Relaxed structures from a DFT study of the etch step *NbF2 + *F → NbF3(g) (the Nb is an adatom, and takes F from the terrace) on Nb(110) with 7.3 F per nm² on its terrace

They can include metastable forms and reference structures, such as a clean host or a free molecule. Learned potentials proposed many of the starting structures, and made any amorphous part.

A slab (F11Nb65), relaxed in r2SCAN+rVV10 with the first 32 atoms held:
76
Lattice="11.4108 0 0 -3.8036 10.7582 0 0 0 22.5" pbc="T T F"
Nb 0.951 1.345 6
Nb 3.804 1.345 6
Nb 6.656 1.345 6
Nb 9.509 1.345 6
Nb 0 4.034 6
Nb 2.853 4.034 6
Nb 5.705 4.034 6
Nb 8.558 4.034 6
Nb -0.951 6.724 6
Nb 1.902 6.724 6
Nb 4.755 6.724 6
Nb 7.607 6.724 6
Nb -1.902 9.413 6
Nb 0.951 9.413 6
Nb 3.804 9.413 6
Nb 6.656 9.413 6
Nb 0 0 8.329
Nb 2.853 0 8.329
Nb 5.705 0 8.329
Nb 8.558 0 8.329
Nb -0.951 2.69 8.329
Nb 1.902 2.69 8.329
Nb 4.755 2.69 8.329
Nb 7.607 2.69 8.329
Nb -1.902 5.379 8.329
Nb 0.951 5.379 8.329
Nb 3.804 5.379 8.329
Nb 6.656 5.379 8.329
Nb -2.853 8.069 8.329
Nb 0 8.069 8.329
Nb 2.853 8.069 8.329
Nb 5.705 8.069 8.329
Nb 6.659 1.346 10.637
Nb 9.508 1.345 10.622
Nb 2.811 3.987 10.615
Nb 5.75 3.996 10.631
Nb 8.566 4.039 10.635
Nb 1.908 6.695 10.615
Nb 4.82 6.754 10.608
Nb 3.834 9.46 10.64
Nb 3.786 1.343 10.658
Nb 0.924 1.354 10.67
Nb -0.028 4.038 10.691
Nb -0.962 6.714 10.71
Nb 7.59 6.723 10.653
Nb -1.925 9.399 10.701
Nb 0.948 9.406 10.682
Nb 6.647 9.433 10.679
Nb 3.892 5.251 12.684
Nb 2.999 8.04 12.826
Nb 5.666 0.017 12.942
Nb 7.654 2.664 12.862
Nb 11.358 0.04 13.011
Nb 8.532 0.062 12.975
Nb 4.784 2.565 13.034
Nb 1.907 2.666 12.983
Nb 10.381 2.744 12.967
Nb 6.715 5.316 12.997
Nb 9.451 5.441 12.981
Nb 0.141 7.977 12.958
Nb 8.501 8.067 12.978
Nb -0.97 10.737 12.97
Nb 1.072 5.365 13.135
Nb 5.75 7.993 13.176
F -0.555 4.42 14.338
F -1.419 7.168 14.336
F 0.419 9.744 14.324
F 3.263 9.767 14.277
F 3.217 1.69 14.42
F 0.394 1.802 14.365
F 6.28 3.599 14.355
F -2.444 9.761 14.352
F 6.084 9.851 14.413
Nb 3.446 6.409 14.851
F 5.204 7.342 15.242
F 1.596 5.719 15.256

A slab (F11Nb65), relaxed in r2SCAN+rVV10 with the first 32 atoms held:
76
Lattice="11.4108 0 0 -3.8036 10.7582 0 0 0 22.5" pbc="T T F"
Nb 0.951 1.345 6
Nb 3.804 1.345 6
Nb 6.656 1.345 6
Nb 9.509 1.345 6
Nb 0 4.034 6
Nb 2.853 4.034 6
Nb 5.705 4.034 6
Nb 8.558 4.034 6
Nb -0.951 6.724 6
Nb 1.902 6.724 6
Nb 4.755 6.724 6
Nb 7.607 6.724 6
Nb -1.902 9.413 6
Nb 0.951 9.413 6
Nb 3.804 9.413 6
Nb 6.656 9.413 6
Nb 0 0 8.329
Nb 2.853 0 8.329
Nb 5.705 0 8.329
Nb 8.558 0 8.329
Nb -0.951 2.69 8.329
Nb 1.902 2.69 8.329
Nb 4.755 2.69 8.329
Nb 7.607 2.69 8.329
Nb -1.902 5.379 8.329
Nb 0.951 5.379 8.329
Nb 3.804 5.379 8.329
Nb 6.656 5.379 8.329
Nb -2.853 8.069 8.329
Nb 0 8.069 8.329
Nb 2.853 8.069 8.329
Nb 5.705 8.069 8.329
Nb 3.824 1.327 10.627
Nb 9.489 1.365 10.615
Nb 2.851 4.017 10.568
Nb 5.752 4.013 10.643
Nb 1.876 6.719 10.646
Nb 4.779 6.776 10.615
Nb 0.967 9.391 10.648
Nb 6.665 9.439 10.636
Nb 6.674 1.333 10.673
Nb 0.928 1.355 10.666
Nb -0.026 4.052 10.695
Nb 8.553 4.053 10.652
Nb -0.939 6.717 10.697
Nb 7.626 6.742 10.661
Nb -1.884 9.416 10.674
Nb 3.795 9.43 10.678
Nb 3.898 5.42 12.673
Nb 2.003 2.696 12.92
Nb 10.379 2.688 12.942
Nb 5.75 8.158 12.93
Nb -0.881 10.728 12.948
Nb 8.61 0.027 12.98
Nb 11.381 0.057 12.958
Nb 4.791 2.642 12.973
Nb 7.686 2.679 13.037
Nb 9.481 5.404 13.012
Nb 6.718 5.488 12.987
Nb 0.065 8.008 12.994
Nb -2.864 8.12 13.014
Nb 2.894 8.059 12.959
Nb 1.899 10.716 13.002
Nb 1.026 5.366 13.162
F 0.474 1.786 14.269
F -2.389 9.877 14.344
F 7.121 0.969 14.408
F -0.619 4.315 14.355
F 7.949 4.407 14.44
F -1.458 7.133 14.402
F 7.047 7.17 14.412
F 4.268 9.061 14.356
F 0.43 9.731 14.411
Nb 3.259 4.243 14.81
F 4.859 3.005 15.104
F 1.589 5.273 15.274

A slab (F11Nb65), relaxed in r2SCAN+rVV10 with the first 32 atoms held:
76
Lattice="11.4108 0 0 -3.8036 10.7582 0 0 0 22.5" pbc="T T F"
Nb 0.951 1.345 6
Nb 3.804 1.345 6
Nb 6.656 1.345 6
Nb 9.509 1.345 6
Nb 0 4.034 6
Nb 2.853 4.034 6
Nb 5.705 4.034 6
Nb 8.558 4.034 6
Nb -0.951 6.724 6
Nb 1.902 6.724 6
Nb 4.755 6.724 6
Nb 7.607 6.724 6
Nb -1.902 9.413 6
Nb 0.951 9.413 6
Nb 3.804 9.413 6
Nb 6.656 9.413 6
Nb 0 0 8.329
Nb 2.853 0 8.329
Nb 5.705 0 8.329
Nb 8.558 0 8.329
Nb -0.951 2.69 8.329
Nb 1.902 2.69 8.329
Nb 4.755 2.69 8.329
Nb 7.607 2.69 8.329
Nb -1.902 5.379 8.329
Nb 0.951 5.379 8.329
Nb 3.804 5.379 8.329
Nb 6.656 5.379 8.329
Nb -2.853 8.069 8.329
Nb 0 8.069 8.329
Nb 2.853 8.069 8.329
Nb 5.705 8.069 8.329
Nb 2.818 3.993 10.608
Nb 5.719 4.024 10.628
Nb 1.87 6.682 10.593
Nb 4.809 6.731 10.595
Nb 3.853 9.472 10.61
Nb 0.932 1.349 10.668
Nb 3.798 1.345 10.675
Nb 6.648 1.349 10.678
Nb 9.494 1.358 10.685
Nb -0.021 4.037 10.655
Nb 8.562 4.05 10.661
Nb -0.931 6.707 10.695
Nb 7.613 6.716 10.683
Nb -1.9 9.385 10.68
Nb 0.957 9.411 10.666
Nb 6.672 9.414 10.678
Nb 2.999 8.102 12.646
Nb 3.831 5.287 12.732
Nb 6.633 5.395 12.9
Nb 8.592 0.015 13.005
Nb 4.683 2.616 12.979
Nb -0.965 2.727 12.971
Nb 1.831 2.686 12.982
Nb 7.56 2.723 13.009
Nb 1.051 5.338 13.034
Nb -1.876 5.353 13.035
Nb -2.79 8.046 12.975
Nb 0.146 8.015 13.026
Nb -3.784 10.713 12.979
Nb -0.903 10.692 12.958
Nb 1.98 10.746 13.005
Nb 5.704 8.031 13.176
F 3.211 1.655 14.349
F 0.383 1.669 14.354
F 6.096 1.72 14.413
F 8.976 1.733 14.359
F 7.98 4.471 14.384
F -1.418 7.116 14.402
F -2.402 9.748 14.355
F 0.447 9.778 14.383
F 6.182 9.884 14.426
Nb 3.26 6.77 14.798
F 1.318 6.176 15.065
F 5.134 7.433 15.23

A slab (F8Nb64), relaxed in r2SCAN+rVV10 with the first 32 atoms held:
72
Lattice="11.4108 0 0 -3.8036 10.7582 0 0 0 22.5" pbc="T T F"
Nb 0.951 1.345 6
Nb 3.804 1.345 6
Nb 6.656 1.345 6
Nb 9.509 1.345 6
Nb 0 4.034 6
Nb 2.853 4.034 6
Nb 5.705 4.034 6
Nb 8.558 4.034 6
Nb -0.951 6.724 6
Nb 1.902 6.724 6
Nb 4.755 6.724 6
Nb 7.607 6.724 6
Nb -1.902 9.413 6
Nb 0.951 9.413 6
Nb 3.804 9.413 6
Nb 6.656 9.413 6
Nb 0 0 8.329
Nb 2.853 0 8.329
Nb 5.705 0 8.329
Nb 8.558 0 8.329
Nb -0.951 2.69 8.329
Nb 1.902 2.69 8.329
Nb 4.755 2.69 8.329
Nb 7.607 2.69 8.329
Nb -1.902 5.379 8.329
Nb 0.951 5.379 8.329
Nb 3.804 5.379 8.329
Nb 6.656 5.379 8.329
Nb -2.853 8.069 8.329
Nb 0 8.069 8.329
Nb 2.853 8.069 8.329
Nb 5.705 8.069 8.329
Nb 2.844 4.036 10.638
Nb 5.682 4.054 10.64
Nb 1.92 6.71 10.629
Nb 4.759 6.721 10.628
Nb 0.996 9.391 10.636
Nb 3.816 9.414 10.641
Nb 0.953 1.346 10.691
Nb 3.812 1.343 10.686
Nb 6.641 1.359 10.678
Nb 9.486 1.362 10.697
Nb -0.019 4.036 10.661
Nb 8.534 4.041 10.66
Nb -0.939 6.706 10.663
Nb 7.59 6.725 10.661
Nb -1.877 9.389 10.678
Nb 6.652 9.416 10.673
Nb 0.973 5.318 12.852
Nb 3.777 5.382 12.861
Nb 6.556 5.449 12.889
Nb 0.142 7.979 12.929
Nb -2.796 8.056 12.938
Nb 2.939 8.052 12.865
Nb -0.791 10.648 12.944
Nb 1.997 10.712 12.946
Nb 8.537 0.019 12.964
Nb 1.828 2.684 12.968
Nb 4.644 2.736 12.972
Nb 10.425 2.706 12.968
Nb 7.529 2.751 12.997
Nb 9.491 5.323 12.984
Nb 5.734 8.112 12.959
Nb -3.753 10.709 12.955
F 3.225 1.624 14.317
F 0.395 1.661 14.335
F 6.028 1.674 14.334
F 8.945 1.73 14.339
F -1.368 7.108 14.324
F -2.354 9.757 14.323
F 7.935 4.51 14.36
F 6.156 9.84 14.354

A slab (F8Nb64), relaxed in r2SCAN+rVV10 with the first 32 atoms held:
72
Lattice="11.4108 0 0 -3.8036 10.7582 0 0 0 22.5" pbc="T T F"
Nb 0.951 1.345 6
Nb 3.804 1.345 6
Nb 6.656 1.345 6
Nb 9.509 1.345 6
Nb 0 4.034 6
Nb 2.853 4.034 6
Nb 5.705 4.034 6
Nb 8.558 4.034 6
Nb -0.951 6.724 6
Nb 1.902 6.724 6
Nb 4.755 6.724 6
Nb 7.607 6.724 6
Nb -1.902 9.413 6
Nb 0.951 9.413 6
Nb 3.804 9.413 6
Nb 6.656 9.413 6
Nb 0 0 8.329
Nb 2.853 0 8.329
Nb 5.705 0 8.329
Nb 8.558 0 8.329
Nb -0.951 2.69 8.329
Nb 1.902 2.69 8.329
Nb 4.755 2.69 8.329
Nb 7.607 2.69 8.329
Nb -1.902 5.379 8.329
Nb 0.951 5.379 8.329
Nb 3.804 5.379 8.329
Nb 6.656 5.379 8.329
Nb -2.853 8.069 8.329
Nb 0 8.069 8.329
Nb 2.853 8.069 8.329
Nb 5.705 8.069 8.329
Nb 0.949 1.345 10.628
Nb 6.661 1.357 10.63
Nb 5.694 4.049 10.65
Nb -0.945 6.729 10.615
Nb 1.903 6.721 10.643
Nb 4.75 6.713 10.612
Nb -1.893 9.405 10.645
Nb 3.802 1.343 10.682
Nb 9.518 1.341 10.664
Nb -0.005 4.048 10.68
Nb 2.837 4.037 10.688
Nb 8.552 4.038 10.697
Nb 7.599 6.728 10.659
Nb 0.964 9.411 10.688
Nb 3.819 9.399 10.664
Nb 6.656 9.414 10.674
Nb -2.778 8.055 12.825
Nb 5.777 0.032 12.936
Nb 4.808 2.645 12.925
Nb 6.571 5.395 12.905
Nb 2.978 7.994 12.902
Nb 5.707 8 12.94
Nb -0.015 8.082 12.945
Nb -3.732 10.749 12.94
Nb 2.84 0.018 12.965
Nb 8.586 0.028 12.987
Nb -0.86 2.602 12.964
Nb 1.867 2.642 12.957
Nb 7.547 2.705 12.976
Nb 0.883 5.416 12.965
Nb 3.772 5.393 12.968
Nb 9.459 5.452 12.959
F 3.356 1.734 14.33
F 2.327 4.33 14.308
F -0.59 4.38 14.319
F 8.04 4.408 14.289
F 3.277 9.712 14.327
F 6.261 9.69 14.306
F 0.53 9.775 14.29
F 8.978 1.759 14.364

A slab (F8Nb64), relaxed in r2SCAN+rVV10 with the first 32 atoms held:
72
Lattice="11.4108 0 0 -3.8036 10.7582 0 0 0 22.5" pbc="T T F"
Nb 0.951 1.345 6
Nb 3.804 1.345 6
Nb 6.656 1.345 6
Nb 9.509 1.345 6
Nb 0 4.034 6
Nb 2.853 4.034 6
Nb 5.705 4.034 6
Nb 8.558 4.034 6
Nb -0.951 6.724 6
Nb 1.902 6.724 6
Nb 4.755 6.724 6
Nb 7.607 6.724 6
Nb -1.902 9.413 6
Nb 0.951 9.413 6
Nb 3.804 9.413 6
Nb 6.656 9.413 6
Nb 0 0 8.329
Nb 2.853 0 8.329
Nb 5.705 0 8.329
Nb 8.558 0 8.329
Nb -0.951 2.69 8.329
Nb 1.902 2.69 8.329
Nb 4.755 2.69 8.329
Nb 7.607 2.69 8.329
Nb -1.902 5.379 8.329
Nb 0.951 5.379 8.329
Nb 3.804 5.379 8.329
Nb 6.656 5.379 8.329
Nb -2.853 8.069 8.329
Nb 0 8.069 8.329
Nb 2.853 8.069 8.329
Nb 5.705 8.069 8.329
Nb 0.014 4.031 10.63
Nb 2.849 4.042 10.647
Nb 5.716 4.032 10.638
Nb 8.577 4.013 10.63
Nb -1.9 9.411 10.609
Nb 0.922 9.422 10.624
Nb 6.669 9.422 10.631
Nb 0.933 1.369 10.665
Nb 3.781 1.371 10.676
Nb 6.635 1.354 10.693
Nb 9.497 1.353 10.673
Nb -0.934 6.696 10.679
Nb 1.907 6.712 10.685
Nb 4.765 6.714 10.691
Nb 7.629 6.697 10.687
Nb 3.787 9.406 10.657
Nb -3.767 10.704 12.845
Nb 1.863 2.763 12.917
Nb -2.863 8.101 12.916
Nb -0.066 8.138 12.899
Nb 5.729 8.092 12.883
Nb 4.794 10.648 12.947
Nb 1.836 10.705 12.946
Nb 2.793 0.02 12.954
Nb 7.56 2.708 12.973
Nb 10.447 2.691 12.964
Nb 4.716 2.756 12.961
Nb -1.828 5.273 12.962
Nb 1.019 5.332 12.986
Nb 6.734 5.286 12.967
Nb 3.856 5.356 12.974
Nb 2.794 8.118 12.988
F 9.023 1.614 14.315
F 3.289 1.692 14.308
F 6.103 1.658 14.3
F -0.418 6.449 14.288
F 5.316 6.45 14.293
F 8.174 6.414 14.288
F 2.442 6.425 14.36
F 3.248 9.854 14.382

A slab (F11Nb65), relaxed in r2SCAN+rVV10 with the first 32 atoms held:
76
Lattice="11.4108 0 0 -3.8036 10.7582 0 0 0 22.5" pbc="T T F"
Nb 0.951 1.345 6
Nb 3.804 1.345 6
Nb 6.656 1.345 6
Nb 9.509 1.345 6
Nb 0 4.034 6
Nb 2.853 4.034 6
Nb 5.705 4.034 6
Nb 8.558 4.034 6
Nb -0.951 6.724 6
Nb 1.902 6.724 6
Nb 4.755 6.724 6
Nb 7.607 6.724 6
Nb -1.902 9.413 6
Nb 0.951 9.413 6
Nb 3.804 9.413 6
Nb 6.656 9.413 6
Nb 0 0 8.329
Nb 2.853 0 8.329
Nb 5.705 0 8.329
Nb 8.558 0 8.329
Nb -0.951 2.69 8.329
Nb 1.902 2.69 8.329
Nb 4.755 2.69 8.329
Nb 7.607 2.69 8.329
Nb -1.902 5.379 8.329
Nb 0.951 5.379 8.329
Nb 3.804 5.379 8.329
Nb 6.656 5.379 8.329
Nb -2.853 8.069 8.329
Nb 0 8.069 8.329
Nb 2.853 8.069 8.329
Nb 5.705 8.069 8.329
Nb 2.841 4.044 10.62
Nb 5.713 4 10.6
Nb 8.559 4.02 10.641
Nb 7.642 6.772 10.597
Nb 0.962 9.388 10.612
Nb 6.662 9.438 10.634
Nb 6.681 1.328 10.692
Nb 0.932 1.376 10.691
Nb 3.833 1.354 10.676
Nb 9.482 1.357 10.664
Nb -0.033 4.037 10.676
Nb -0.941 6.724 10.688
Nb 1.914 6.703 10.666
Nb 4.745 6.739 10.664
Nb -1.908 9.433 10.669
Nb 3.828 9.415 10.656
Nb 6.735 5.479 12.683
Nb 1.936 2.742 12.929
Nb 4.738 2.73 12.944
Nb 5.793 8.15 12.89
Nb 1.899 10.631 12.892
Nb 11.365 0.071 12.984
Nb 10.361 2.745 13.001
Nb 1.001 5.316 12.973
Nb -1.915 5.442 12.989
Nb 0.043 8.083 12.977
Nb 2.83 8.053 12.988
Nb -2.857 8.167 12.99
Nb -0.852 10.686 12.953
Nb 4.834 10.713 12.99
Nb 7.62 2.717 13.147
Nb 3.843 5.268 13.054
F 7.047 0.788 14.317
F 3.314 1.676 14.314
F 0.492 1.803 14.294
F -1.426 7.144 14.341
F -0.518 4.445 14.377
F 1.406 7.028 14.382
F 4.331 8.949 14.351
F -2.402 9.882 14.361
Nb 6.084 4.839 15.029
F 4.173 5.596 15.121
F 7.132 3.174 15.271
F 6.583 6.135 16.323

A slab (F11Nb65), relaxed in r2SCAN+rVV10 with the first 32 atoms held:
76
Lattice="11.4108 0 0 -3.8036 10.7582 0 0 0 22.5" pbc="T T F"
Nb 0.951 1.345 6
Nb 3.804 1.345 6
Nb 6.656 1.345 6
Nb 9.509 1.345 6
Nb 0 4.034 6
Nb 2.853 4.034 6
Nb 5.705 4.034 6
Nb 8.558 4.034 6
Nb -0.951 6.724 6
Nb 1.902 6.724 6
Nb 4.755 6.724 6
Nb 7.607 6.724 6
Nb -1.902 9.413 6
Nb 0.951 9.413 6
Nb 3.804 9.413 6
Nb 6.656 9.413 6
Nb 0 0 8.329
Nb 2.853 0 8.329
Nb 5.705 0 8.329
Nb 8.558 0 8.329
Nb -0.951 2.69 8.329
Nb 1.902 2.69 8.329
Nb 4.755 2.69 8.329
Nb 7.607 2.69 8.329
Nb -1.902 5.379 8.329
Nb 0.951 5.379 8.329
Nb 3.804 5.379 8.329
Nb 6.656 5.379 8.329
Nb -2.853 8.069 8.329
Nb 0 8.069 8.329
Nb 2.853 8.069 8.329
Nb 5.705 8.069 8.329
Nb 2.837 4.032 10.611
Nb 5.723 4.011 10.592
Nb 8.564 4.028 10.65
Nb 7.637 6.754 10.616
Nb 0.96 9.393 10.604
Nb 6.666 9.449 10.618
Nb 3.834 1.343 10.66
Nb 6.678 1.329 10.69
Nb 0.933 1.37 10.691
Nb 9.48 1.363 10.667
Nb -0.028 4.034 10.669
Nb -0.943 6.725 10.68
Nb 1.916 6.705 10.662
Nb 4.749 6.741 10.683
Nb -1.903 9.432 10.654
Nb 3.828 9.416 10.66
Nb 6.758 5.467 12.756
Nb 1.926 2.739 12.937
Nb 5.81 8.191 12.923
Nb 1.902 10.633 12.897
Nb 11.362 0.063 12.984
Nb 4.755 2.734 12.989
Nb 10.386 2.728 13.002
Nb 0.994 5.32 12.967
Nb 3.784 5.252 13.014
Nb -1.893 5.427 12.989
Nb 0.043 8.09 12.974
Nb 2.821 8.069 12.992
Nb -2.801 8.186 12.978
Nb -0.847 10.701 12.951
Nb 4.831 10.728 13.001
Nb 7.629 2.701 13.183
F 7.026 0.76 14.34
F 3.295 1.671 14.324
F 0.497 1.787 14.307
F -0.517 4.438 14.386
F 1.397 7.035 14.383
F -1.434 7.132 14.355
F 4.304 8.951 14.367
F -2.392 9.887 14.368
F 6.312 6.755 14.568
Nb 5.935 4.515 14.901
F 4.139 5.565 15.069
F 7.278 3.113 15.349

A slab (F11Nb65), relaxed in r2SCAN+rVV10 with the first 32 atoms held:
76
Lattice="11.4108 0 0 -3.8036 10.7582 0 0 0 22.5" pbc="T T F"
Nb 0.951 1.345 6
Nb 3.804 1.345 6
Nb 6.656 1.345 6
Nb 9.509 1.345 6
Nb 0 4.034 6
Nb 2.853 4.034 6
Nb 5.705 4.034 6
Nb 8.558 4.034 6
Nb -0.951 6.724 6
Nb 1.902 6.724 6
Nb 4.755 6.724 6
Nb 7.607 6.724 6
Nb -1.902 9.413 6
Nb 0.951 9.413 6
Nb 3.804 9.413 6
Nb 6.656 9.413 6
Nb 0 0 8.329
Nb 2.853 0 8.329
Nb 5.705 0 8.329
Nb 8.558 0 8.329
Nb -0.951 2.69 8.329
Nb 1.902 2.69 8.329
Nb 4.755 2.69 8.329
Nb 7.607 2.69 8.329
Nb -1.902 5.379 8.329
Nb 0.951 5.379 8.329
Nb 3.804 5.379 8.329
Nb 6.656 5.379 8.329
Nb -2.853 8.069 8.329
Nb 0 8.069 8.329
Nb 2.853 8.069 8.329
Nb 5.705 8.069 8.329
Nb 5.685 3.985 10.595
Nb 8.578 4.022 10.614
Nb 4.734 6.734 10.627
Nb 7.625 6.777 10.583
Nb 6.638 9.435 10.642
Nb 3.801 1.339 10.66
Nb 6.666 1.345 10.678
Nb 0.922 1.362 10.682
Nb 9.498 1.351 10.652
Nb -0.004 4.038 10.686
Nb 2.861 4.027 10.661
Nb -0.94 6.713 10.688
Nb 1.928 6.69 10.678
Nb -1.925 9.418 10.674
Nb 0.969 9.395 10.676
Nb 3.822 9.415 10.666
Nb 6.738 5.47 12.654
Nb 1.901 2.67 12.939
Nb 5.742 8.089 12.892
Nb 1.916 10.658 12.928
Nb 11.349 0.059 12.991
Nb 4.751 2.614 13.038
Nb 7.627 2.712 12.968
Nb 10.379 2.747 12.992
Nb 1.039 5.308 12.987
Nb 3.898 5.275 13.009
Nb -1.918 5.45 12.998
Nb 2.947 7.927 12.974
Nb 0.053 8.012 12.98
Nb 8.509 8.154 12.996
Nb -0.917 10.724 12.973
Nb 4.791 10.719 12.952
F 0.449 1.781 14.328
F 3.313 9.704 14.336
F 3.237 1.672 14.37
F -0.483 4.453 14.362
F 1.41 7.07 14.396
F -1.469 7.165 14.352
F 0.461 9.755 14.354
F -2.418 9.853 14.361
F 6.376 2.562 14.818
F 4.457 4.126 14.836
Nb 6.481 4.667 14.96
F 7.583 5.622 16.148
